Relaxed crystal structures

K2BaO2 (P42/nmc), relaxed in HSE06:
{"group": "P4_2/nmc", "origin": 1, "cell": {"a": 4.385, "c": 12.471}, "sites": [["Ba", "2a", 0, 0, 0], ["K", "4c", 0, 0, 0.29], ["O", "4d", 0, 0.5, 0.1151]]}

K2BaO2 (I-42d), relaxed in HSE06:
{"group": "I-42d", "cell": {"a": 6.853, "c": 9.845}, "sites": [["Ba", "4a", 0, 0, 0], ["K", "8d", 0.587, 0.25, 0.125], ["O", "8d", 0.2121, 0.25, 0.125]]}

Na2BaO2 (I-42d), relaxed in HSE06:
{"group": "I-42d", "cell": {"a": 6.738, "c": 8.062}, "sites": [["Ba", "4a", 0, 0, 0], ["Na", "8d", 0.5817, 0.25, 0.125], ["O", "8d", 0.248, 0.25, 0.125]]}

K2BaO2 (C2/c), relaxed in HSE06:
{"group": "C2/c", "cell": {"a": 12.066, "b": 6.636, "c": 7.192, "beta": 123.25}, "sites": [["Ba", "4e", 0, 0.9627, 0.25], ["K", "8f", 0.1495, 0.5848, 0.7556], ["O", "8f", 0.1026, 0.78, 0.0651]]}

Na2BaO2 (C2/c), relaxed in HSE06:
{"group": "C2/c", "cell": {"a": 10.659, "b": 6.228, "c": 6.945, "beta": 128.76}, "sites": [["Ba", "4e", 0, 0.9466, 0.25], ["Na", "8f", 0.1395, 0.593, 0.7443], ["O", "8f", 0.1155, 0.7432, 0.0755]]}

K4BaO3 (Imm2), relaxed in HSE06:
{"group": "Imm2", "cell": {"a": 4.328, "b": 14.022, "c": 6.325}, "sites": [["Ba", "2a", 0, 0, 0], ["O", "2b", 0.5, 0, 0.2085], ["O", "4d", 0, 0.1582, 0.7911], ["K", "4d", 0.5, 0.1946, 0.0298], ["K", "4d", 0.5, 0.1215, 0.5341]]}

Na4BaO3 (Imm2), relaxed in HSE06:
{"group": "Imm2", "cell": {"a": 3.962, "b": 12.908, "c": 5.569}, "sites": [["Ba", "2a", 0, 0, 0], ["O", "2b", 0.5, 0, 0.2591], ["O", "4d", 0, 0.1792, 0.7921], ["Na", "4d", 0.5, 0.2043, 1.0004], ["Na", "4d", 0.5, 0.1365, 0.5187]]}

K4BaO3 (I-4m2), relaxed in HSE06:
{"group": "I-4m2", "cell": {"a": 4.429, "c": 19.036}, "sites": [["Ba", "2a", 0, 0, 0], ["K", "4e", 0, 0, 0.1827], ["K", "4e", 0, 0, 0.3605], ["O", "4f", 0, 0.5, 0.0754], ["O", "2d", 0, 0.5, 0.75]]}

K2BaO2 (Cc), relaxed in HSE06:
{"group": "Cc", "cell": {"a": 9.522, "b": 9.67, "c": 6.664, "beta": 132.38}, "sites": [["K", "4a", 0, 0.0007, 0], ["K", "4a", 0.1478, 0.3299, 0.9829], ["Ba", "4a", 0.4111, 0.1362, 0.748], ["O", "4a", 0.2625, 0.3675, 0.5022], ["O", "4a", 0.2928, 0.097, -0.0026]]}
